Relaxed structures from a DFT study of COH adsorbed on Al/Rh-terminated RhAl(110)

They can include metastable forms and reference structures, such as a clean host or a free molecule. Learned potentials proposed many of the starting structures, and made any amorphous part.

A slab (Al32CHORh32), relaxed in rev-vdW-DF2 with the first 32 atoms held:
67
Lattice="10.3569 0 0 -3.4523 9.7646 0 0 0 22.5" pbc="T T F"
Rh 0.863 1.221 6
Al 3.452 1.221 6
Rh 6.042 1.221 6
Al 8.631 1.221 6
Al 0 3.662 6
Rh 2.589 3.662 6
Al 5.178 3.662 6
Rh 7.768 3.662 6
Rh -0.863 6.103 6
Al 1.726 6.103 6
Rh 4.315 6.103 6
Al 6.905 6.103 6
Al -1.726 8.544 6
Rh 0.863 8.544 6
Al 3.452 8.544 6
Rh 6.042 8.544 6
Al 0 0 8.114
Rh 2.589 0 8.114
Al 5.178 0 8.114
Rh 7.768 0 8.114
Rh -0.863 2.441 8.114
Al 1.726 2.441 8.114
Rh 4.315 2.441 8.114
Al 6.905 2.441 8.114
Al -1.726 4.882 8.114
Rh 0.863 4.882 8.114
Al 3.452 4.882 8.114
Rh 6.042 4.882 8.114
Rh -2.589 7.324 8.114
Al 0 7.324 8.114
Rh 2.589 7.324 8.114
Al 5.179 7.324 8.114
Rh 0.87 1.215 10.187
Rh 6.035 1.227 10.187
Al 8.631 1.22 10.24
Al 5.167 3.646 10.235
Al 0.007 3.657 10.244
Rh 2.597 3.657 10.187
Rh 7.743 3.673 10.204
Rh -0.882 6.123 10.203
Al 1.726 6.103 10.24
Rh 4.334 6.084 10.204
Al 6.904 6.102 10.241
Rh 0.855 8.549 10.187
Al 3.445 8.549 10.244
Rh 6.067 8.533 10.203
Al -1.714 8.561 10.236
Al 3.453 1.221 10.262
Rh 7.758 0.027 12.243
Rh -0.851 2.413 12.244
Rh 0.892 4.882 12.243
Rh 2.559 7.325 12.244
Rh 4.34 2.476 12.265
Rh -0.886 9.733 12.264
Al 5.176 0.003 12.428
Al 1.73 2.44 12.428
Al -1.617 4.805 12.401
Rh 6.103 4.968 12.389
Rh 7.703 7.231 12.38
Al 5.069 7.401 12.401
Al 6.918 2.463 12.478
Al 3.468 4.902 12.478
Al -0.019 7.304 12.481
Al 6.893 9.74 12.481
C 6.905 6.109 13.774
O 6.911 6.126 15.088
H 6.38 5.376 15.437

A slab (Al32CHORh32), relaxed in rev-vdW-DF2 with the first 32 atoms held:
67
Lattice="10.3569 0 0 -3.4523 9.7646 0 0 0 22.5" pbc="T T F"
Rh 0.863 1.221 6
Al 3.452 1.221 6
Rh 6.042 1.221 6
Al 8.631 1.221 6
Al 0 3.662 6
Rh 2.589 3.662 6
Al 5.178 3.662 6
Rh 7.768 3.662 6
Rh -0.863 6.103 6
Al 1.726 6.103 6
Rh 4.315 6.103 6
Al 6.905 6.103 6
Al -1.726 8.544 6
Rh 0.863 8.544 6
Al 3.452 8.544 6
Rh 6.042 8.544 6
Al 0 0 8.114
Rh 2.589 0 8.114
Al 5.178 0 8.114
Rh 7.768 0 8.114
Rh -0.863 2.441 8.114
Al 1.726 2.441 8.114
Rh 4.315 2.441 8.114
Al 6.905 2.441 8.114
Al -1.726 4.882 8.114
Rh 0.863 4.882 8.114
Al 3.452 4.882 8.114
Rh 6.042 4.882 8.114
Rh -2.589 7.324 8.114
Al 0 7.324 8.114
Rh 2.589 7.324 8.114
Al 5.179 7.324 8.114
Rh 0.866 1.224 10.191
Al 3.46 1.223 10.24
Rh 6.058 1.209 10.206
Al 0 3.669 10.24
Rh 2.589 3.662 10.188
Al 5.18 3.654 10.241
Rh 7.768 3.662 10.183
Rh -0.879 6.114 10.205
Al 1.719 6.102 10.241
Rh 4.312 6.097 10.187
Rh 0.863 8.544 10.183
Rh 6.042 8.544 10.175
Al 8.635 1.212 10.263
Al 6.902 6.111 10.261
Al -1.736 8.544 10.263
Al 3.461 8.544 10.261
Rh 2.628 0.009 12.241
Rh 4.328 2.434 12.249
Rh -0.868 2.481 12.241
Rh 6.047 4.845 12.243
Rh 0.852 4.892 12.249
Rh 2.553 7.316 12.243
Rh 7.734 7.344 12.292
Rh 4.347 9.74 12.291
Al 5.208 0.002 12.444
Al 0.088 0.126 12.425
Al 6.913 2.414 12.443
Al 1.744 2.466 12.435
Al -1.734 4.911 12.444
Al 3.438 4.861 12.436
Al 5.094 7.205 12.396
Al -0.028 7.322 12.443
C 6.048 8.538 13.553
O 6.093 8.599 14.918
H 5.587 7.865 15.317
